Relaxed structures from a DFT study of H2 adsorbed on Ir(111) precovered with 3.9 C per nm²

They can include metastable forms and reference structures, such as a clean host or a free molecule. Learned potentials proposed many of the starting structures, and made any amorphous part.

A slab (C4H2Ir96), relaxed in rev-vdW-DF2 with the first 64 atoms held:
102
Lattice="10.9144 0 0 -5.4572 9.4522 0 0 0 27.5" pbc="T T F"
Ir 1.364 0.788 6
Ir 4.093 0.788 6
Ir 6.822 0.788 6
Ir 9.55 0.788 6
Ir 0 3.151 6
Ir 2.729 3.151 6
Ir 5.457 3.151 6
Ir 8.186 3.151 6
Ir -1.364 5.514 6
Ir 1.364 5.514 6
Ir 4.093 5.514 6
Ir 6.822 5.514 6
Ir -2.729 7.877 6
Ir 0 7.877 6
Ir 2.729 7.877 6
Ir 5.457 7.877 6
Ir 0 0 8.228
Ir 2.729 0 8.228
Ir 5.457 0 8.228
Ir 8.186 0 8.228
Ir -1.364 2.363 8.228
Ir 1.364 2.363 8.228
Ir 4.093 2.363 8.228
Ir 6.822 2.363 8.228
Ir -2.729 4.726 8.228
Ir 0 4.726 8.228
Ir 2.729 4.726 8.228
Ir 5.457 4.726 8.228
Ir -4.093 7.089 8.228
Ir -1.364 7.089 8.228
Ir 1.364 7.089 8.228
Ir 4.093 7.089 8.228
Ir 0 1.575 10.456
Ir 2.729 1.575 10.456
Ir 5.457 1.575 10.456
Ir 8.186 1.575 10.456
Ir -1.364 3.938 10.456
Ir 1.364 3.938 10.456
Ir 4.093 3.938 10.456
Ir 6.822 3.938 10.456
Ir -2.729 6.301 10.456
Ir 0 6.301 10.456
Ir 2.729 6.301 10.456
Ir 5.457 6.301 10.456
Ir -4.093 8.665 10.456
Ir -1.364 8.665 10.456
Ir 1.364 8.665 10.456
Ir 4.093 8.665 10.456
Ir 1.364 0.788 12.684
Ir 4.093 0.788 12.684
Ir 6.822 0.788 12.684
Ir 9.55 0.788 12.684
Ir 0 3.151 12.684
Ir 2.729 3.151 12.684
Ir 5.457 3.151 12.684
Ir 8.186 3.151 12.684
Ir -1.364 5.514 12.684
Ir 1.364 5.514 12.684
Ir 4.093 5.514 12.684
Ir 6.822 5.514 12.684
Ir -2.729 7.877 12.684
Ir 0 7.877 12.684
Ir 2.729 7.877 12.684
Ir 5.457 7.877 12.684
Ir 8.194 0 14.916
Ir 9.547 2.349 14.898
Ir 1.378 2.353 14.92
Ir 4.101 2.365 14.9
Ir 6.822 2.354 14.861
Ir -2.713 4.716 14.923
Ir 0.007 4.733 14.9
Ir 2.729 4.731 14.868
Ir 5.454 4.718 14.896
Ir -4.09 7.094 14.892
Ir -1.359 7.092 14.861
Ir 1.365 7.088 14.915
Ir 4.098 7.087 14.926
Ir -2.727 9.439 14.904
Ir 0.03 9.437 14.943
Ir 5.451 9.448 14.866
Ir 2.766 1.548 17.072
Ir 8.215 1.586 17.122
Ir -1.318 3.907 17.075
Ir 4.13 3.913 17.133
Ir 0.014 6.268 17.126
Ir 5.503 6.274 17.069
Ir -4.065 8.641 17.132
Ir 0.003 1.629 17.163
Ir 5.397 1.553 17.161
Ir 1.314 3.903 17.167
Ir 6.821 3.997 17.162
Ir -2.784 6.266 17.158
Ir 2.734 6.324 17.156
Ir 4.076 8.633 17.211
Ir -1.374 8.715 17.163
Ir 1.373 8.634 17.259
C 0.057 0.018 18.244
C 6.824 2.363 18.216
C 2.743 4.702 18.221
C -1.371 7.068 18.216
H 2.683 8.683 18.385
H 0.923 8.632 18.786

A slab (C4H2Ir96), relaxed in rev-vdW-DF2 with the first 64 atoms held:
102
Lattice="10.9144 0 0 -5.4572 9.4522 0 0 0 27.5" pbc="T T F"
Ir 1.364 0.788 6
Ir 4.093 0.788 6
Ir 6.822 0.788 6
Ir 9.55 0.788 6
Ir 0 3.151 6
Ir 2.729 3.151 6
Ir 5.457 3.151 6
Ir 8.186 3.151 6
Ir -1.364 5.514 6
Ir 1.364 5.514 6
Ir 4.093 5.514 6
Ir 6.822 5.514 6
Ir -2.729 7.877 6
Ir 0 7.877 6
Ir 2.729 7.877 6
Ir 5.457 7.877 6
Ir 0 0 8.228
Ir 2.729 0 8.228
Ir 5.457 0 8.228
Ir 8.186 0 8.228
Ir -1.364 2.363 8.228
Ir 1.364 2.363 8.228
Ir 4.093 2.363 8.228
Ir 6.822 2.363 8.228
Ir -2.729 4.726 8.228
Ir 0 4.726 8.228
Ir 2.729 4.726 8.228
Ir 5.457 4.726 8.228
Ir -4.093 7.089 8.228
Ir -1.364 7.089 8.228
Ir 1.364 7.089 8.228
Ir 4.093 7.089 8.228
Ir 0 1.575 10.456
Ir 2.729 1.575 10.456
Ir 5.457 1.575 10.456
Ir 8.186 1.575 10.456
Ir -1.364 3.938 10.456
Ir 1.364 3.938 10.456
Ir 4.093 3.938 10.456
Ir 6.822 3.938 10.456
Ir -2.729 6.301 10.456
Ir 0 6.301 10.456
Ir 2.729 6.301 10.456
Ir 5.457 6.301 10.456
Ir -4.093 8.665 10.456
Ir -1.364 8.665 10.456
Ir 1.364 8.665 10.456
Ir 4.093 8.665 10.456
Ir 1.364 0.788 12.684
Ir 4.093 0.788 12.684
Ir 6.822 0.788 12.684
Ir 9.55 0.788 12.684
Ir 0 3.151 12.684
Ir 2.729 3.151 12.684
Ir 5.457 3.151 12.684
Ir 8.186 3.151 12.684
Ir -1.364 5.514 12.684
Ir 1.364 5.514 12.684
Ir 4.093 5.514 12.684
Ir 6.822 5.514 12.684
Ir -2.729 7.877 12.684
Ir 0 7.877 12.684
Ir 2.729 7.877 12.684
Ir 5.457 7.877 12.684
Ir 2.739 0 14.903
Ir 1.368 2.361 14.872
Ir 4.098 2.355 14.904
Ir 6.824 2.353 14.873
Ir 9.552 2.357 14.906
Ir -2.716 4.719 14.909
Ir 0.007 4.728 14.906
Ir 2.739 4.724 14.91
Ir 5.46 4.725 14.898
Ir -4.09 7.087 14.898
Ir -1.354 7.093 14.873
Ir 1.365 7.095 14.922
Ir 4.091 7.09 14.869
Ir -5.45 9.444 14.91
Ir 0.008 9.448 14.924
Ir 2.725 9.449 14.921
Ir -1.345 3.928 17.058
Ir 4.11 3.926 17.052
Ir -4.073 8.656 17.052
Ir -0.029 1.539 17.163
Ir 2.78 1.546 17.155
Ir 5.422 1.579 17.196
Ir 8.26 1.55 17.158
Ir 1.381 3.982 17.163
Ir 6.838 3.988 17.153
Ir -2.763 6.263 17.153
Ir 0.059 6.25 17.158
Ir 2.71 6.254 17.163
Ir 5.526 6.262 17.153
Ir 1.417 8.634 17.18
Ir -1.385 8.694 17.195
Ir 4.125 8.704 17.163
C 1.381 2.354 18.231
C 6.879 2.385 18.236
C -1.355 7.029 18.236
C 4.133 7.066 18.225
H 0.144 9.369 18.177
H 1.696 8.477 18.743

A slab (C4H2Ir96), relaxed in rev-vdW-DF2 with the first 64 atoms held:
102
Lattice="10.9144 0 0 -5.4572 9.4522 0 0 0 27.5" pbc="T T F"
Ir 1.364 0.788 6
Ir 4.093 0.788 6
Ir 6.822 0.788 6
Ir 9.55 0.788 6
Ir 0 3.151 6
Ir 2.729 3.151 6
Ir 5.457 3.151 6
Ir 8.186 3.151 6
Ir -1.364 5.514 6
Ir 1.364 5.514 6
Ir 4.093 5.514 6
Ir 6.822 5.514 6
Ir -2.729 7.877 6
Ir 0 7.877 6
Ir 2.729 7.877 6
Ir 5.457 7.877 6
Ir 0 0 8.228
Ir 2.729 0 8.228
Ir 5.457 0 8.228
Ir 8.186 0 8.228
Ir -1.364 2.363 8.228
Ir 1.364 2.363 8.228
Ir 4.093 2.363 8.228
Ir 6.822 2.363 8.228
Ir -2.729 4.726 8.228
Ir 0 4.726 8.228
Ir 2.729 4.726 8.228
Ir 5.457 4.726 8.228
Ir -4.093 7.089 8.228
Ir -1.364 7.089 8.228
Ir 1.364 7.089 8.228
Ir 4.093 7.089 8.228
Ir 0 1.575 10.456
Ir 2.729 1.575 10.456
Ir 5.457 1.575 10.456
Ir 8.186 1.575 10.456
Ir -1.364 3.938 10.456
Ir 1.364 3.938 10.456
Ir 4.093 3.938 10.456
Ir 6.822 3.938 10.456
Ir -2.729 6.301 10.456
Ir 0 6.301 10.456
Ir 2.729 6.301 10.456
Ir 5.457 6.301 10.456
Ir -4.093 8.665 10.456
Ir -1.364 8.665 10.456
Ir 1.364 8.665 10.456
Ir 4.093 8.665 10.456
Ir 1.364 0.788 12.684
Ir 4.093 0.788 12.684
Ir 6.822 0.788 12.684
Ir 9.55 0.788 12.684
Ir 0 3.151 12.684
Ir 2.729 3.151 12.684
Ir 5.457 3.151 12.684
Ir 8.186 3.151 12.684
Ir -1.364 5.514 12.684
Ir 1.364 5.514 12.684
Ir 4.093 5.514 12.684
Ir 6.822 5.514 12.684
Ir -2.729 7.877 12.684
Ir 0 7.877 12.684
Ir 2.729 7.877 12.684
Ir 5.457 7.877 12.684
Ir 2.732 0 14.905
Ir 8.19 -0.001 14.906
Ir -1.362 2.36 14.905
Ir 1.366 2.362 14.875
Ir 4.095 2.36 14.905
Ir 6.823 2.362 14.875
Ir -2.718 4.72 14.913
Ir 0.004 4.725 14.905
Ir 2.739 4.72 14.912
Ir 5.462 4.726 14.906
Ir -4.09 7.086 14.906
Ir -1.363 7.088 14.875
Ir 1.367 7.086 14.906
Ir 4.095 7.088 14.875
Ir -5.446 9.446 14.912
Ir 0.01 9.446 14.913
Ir -1.353 3.932 17.06
Ir 4.104 3.932 17.06
Ir -4.081 8.658 17.06
Ir 1.376 8.658 17.062
Ir -0.035 1.543 17.165
Ir 2.79 1.54 17.164
Ir 5.422 1.543 17.164
Ir 8.247 1.541 17.163
Ir 1.375 3.985 17.165
Ir 6.832 3.985 17.165
Ir -2.764 6.269 17.165
Ir 0.061 6.265 17.163
Ir 2.694 6.268 17.164
Ir 5.518 6.266 17.164
Ir -1.354 8.711 17.164
Ir 4.105 8.711 17.164
C 1.381 2.353 18.226
C 6.838 2.353 18.225
C -1.347 7.08 18.226
C 4.109 7.08 18.225
H 1.085 8.393 20.253
H 1.633 8.909 20.261

A slab (C4H2Ir96), relaxed in rev-vdW-DF2 with the first 64 atoms held:
102
Lattice="10.9144 0 0 -5.4572 9.4522 0 0 0 27.5" pbc="T T F"
Ir 1.364 0.788 6
Ir 4.093 0.788 6
Ir 6.822 0.788 6
Ir 9.55 0.788 6
Ir 0 3.151 6
Ir 2.729 3.151 6
Ir 5.457 3.151 6
Ir 8.186 3.151 6
Ir -1.364 5.514 6
Ir 1.364 5.514 6
Ir 4.093 5.514 6
Ir 6.822 5.514 6
Ir -2.729 7.877 6
Ir 0 7.877 6
Ir 2.729 7.877 6
Ir 5.457 7.877 6
Ir 0 0 8.228
Ir 2.729 0 8.228
Ir 5.457 0 8.228
Ir 8.186 0 8.228
Ir -1.364 2.363 8.228
Ir 1.364 2.363 8.228
Ir 4.093 2.363 8.228
Ir 6.822 2.363 8.228
Ir -2.729 4.726 8.228
Ir 0 4.726 8.228
Ir 2.729 4.726 8.228
Ir 5.457 4.726 8.228
Ir -4.093 7.089 8.228
Ir -1.364 7.089 8.228
Ir 1.364 7.089 8.228
Ir 4.093 7.089 8.228
Ir 0 1.575 10.456
Ir 2.729 1.575 10.456
Ir 5.457 1.575 10.456
Ir 8.186 1.575 10.456
Ir -1.364 3.938 10.456
Ir 1.364 3.938 10.456
Ir 4.093 3.938 10.456
Ir 6.822 3.938 10.456
Ir -2.729 6.301 10.456
Ir 0 6.301 10.456
Ir 2.729 6.301 10.456
Ir 5.457 6.301 10.456
Ir -4.093 8.664 10.456
Ir -1.364 8.664 10.456
Ir 1.364 8.664 10.456
Ir 4.093 8.664 10.456
Ir 1.364 0.788 12.684
Ir 4.093 0.788 12.684
Ir 6.822 0.788 12.684
Ir 9.55 0.788 12.684
Ir 0 3.151 12.684
Ir 2.729 3.151 12.684
Ir 5.457 3.151 12.684
Ir 8.186 3.151 12.684
Ir -1.364 5.514 12.684
Ir 1.364 5.514 12.684
Ir 4.093 5.514 12.684
Ir 6.822 5.514 12.684
Ir -2.729 7.877 12.684
Ir 0 7.877 12.684
Ir 2.729 7.877 12.684
Ir 5.457 7.877 12.684
Ir 2.738 0.005 14.901
Ir -1.355 2.368 14.901
Ir 1.367 2.362 14.867
Ir 4.093 2.353 14.901
Ir 6.837 2.354 14.927
Ir -2.726 4.725 14.867
Ir 0 4.716 14.901
Ir 2.744 4.717 14.926
Ir 5.467 4.731 14.901
Ir -1.349 7.08 14.927
Ir 1.373 7.094 14.901
Ir 4.096 7.088 14.867
Ir 6.822 7.079 14.901
Ir -5.441 9.443 14.926
Ir 2.729 9.442 14.901
Ir 0.003 9.451 14.867
Ir 8.232 1.549 17.075
Ir 2.765 1.555 17.138
Ir -1.329 3.918 17.138
Ir 4.138 3.912 17.075
Ir 0.046 6.276 17.075
Ir 5.493 6.281 17.138
Ir -4.047 8.639 17.075
Ir 1.4 8.644 17.136
Ir -0.046 1.544 17.169
Ir 5.462 1.631 17.169
Ir 6.776 3.907 17.169
Ir 1.369 3.994 17.169
Ir 2.683 6.27 17.168
Ir -2.724 6.357 17.169
Ir -1.41 8.633 17.169
Ir 4.097 8.72 17.168
C 1.38 2.354 18.22
C -2.713 4.717 18.22
C 4.109 7.08 18.219
C 0.016 9.443 18.219
H 1.847 8.576 20.907
H 2.494 8.202 20.991

A slab (C4H2Ir96), relaxed in rev-vdW-DF2 with the first 64 atoms held:
102
Lattice="10.9144 0 0 -5.4572 9.4522 0 0 0 27.5" pbc="T T F"
Ir 1.364 0.788 6
Ir 4.093 0.788 6
Ir 6.822 0.788 6
Ir 9.55 0.788 6
Ir 0 3.151 6
Ir 2.729 3.151 6
Ir 5.457 3.151 6
Ir 8.186 3.151 6
Ir -1.364 5.514 6
Ir 1.364 5.514 6
Ir 4.093 5.514 6
Ir 6.822 5.514 6
Ir -2.729 7.877 6
Ir 0 7.877 6
Ir 2.729 7.877 6
Ir 5.457 7.877 6
Ir 0 0 8.228
Ir 2.729 0 8.228
Ir 5.457 0 8.228
Ir 8.186 0 8.228
Ir -1.364 2.363 8.228
Ir 1.364 2.363 8.228
Ir 4.093 2.363 8.228
Ir 6.822 2.363 8.228
Ir -2.729 4.726 8.228
Ir 0 4.726 8.228
Ir 2.729 4.726 8.228
Ir 5.457 4.726 8.228
Ir -4.093 7.089 8.228
Ir -1.364 7.089 8.228
Ir 1.364 7.089 8.228
Ir 4.093 7.089 8.228
Ir 0 1.575 10.456
Ir 2.729 1.575 10.456
Ir 5.457 1.575 10.456
Ir 8.186 1.575 10.456
Ir -1.364 3.938 10.456
Ir 1.364 3.938 10.456
Ir 4.093 3.938 10.456
Ir 6.822 3.938 10.456
Ir -2.729 6.301 10.456
Ir 0 6.301 10.456
Ir 2.729 6.301 10.456
Ir 5.457 6.301 10.456
Ir -4.093 8.665 10.456
Ir -1.364 8.665 10.456
Ir 1.364 8.665 10.456
Ir 4.093 8.665 10.456
Ir 1.364 0.788 12.684
Ir 4.093 0.788 12.684
Ir 6.822 0.788 12.684
Ir 9.55 0.788 12.684
Ir 0 3.151 12.684
Ir 2.729 3.151 12.684
Ir 5.457 3.151 12.684
Ir 8.186 3.151 12.684
Ir -1.364 5.514 12.684
Ir 1.364 5.514 12.684
Ir 4.093 5.514 12.684
Ir 6.822 5.514 12.684
Ir -2.729 7.877 12.684
Ir 0 7.877 12.684
Ir 2.729 7.877 12.684
Ir 5.457 7.877 12.684
Ir 2.736 0.002 14.912
Ir -1.357 2.369 14.897
Ir 1.367 2.361 14.866
Ir 4.093 2.354 14.897
Ir 6.837 2.354 14.925
Ir -2.726 4.724 14.864
Ir 0.001 4.716 14.9
Ir 2.744 4.717 14.927
Ir 5.465 4.73 14.897
Ir -1.348 7.08 14.927
Ir 1.373 7.093 14.899
Ir 4.097 7.088 14.866
Ir 6.824 7.081 14.912
Ir -5.437 9.441 14.935
Ir 2.727 9.442 14.898
Ir 0.003 9.451 14.864
Ir 8.23 1.55 17.072
Ir 2.769 1.563 17.134
Ir -1.328 3.917 17.136
Ir 4.141 3.911 17.073
Ir 0.047 6.274 17.074
Ir 5.488 6.273 17.134
Ir -4.051 8.64 17.128
Ir 1.401 8.644 17.136
Ir -0.05 1.55 17.164
Ir 5.463 1.63 17.169
Ir 6.777 3.906 17.169
Ir 1.369 3.994 17.17
Ir -2.718 6.349 17.164
Ir 2.684 6.27 17.17
Ir -1.399 8.632 17.165
Ir 4.091 8.721 17.165
C 1.381 2.352 18.218
C -2.712 4.716 18.222
C 4.11 7.081 18.219
C 0.018 9.444 18.223
H -3.744 8.65 19.431
H -4.51 8.715 19.478
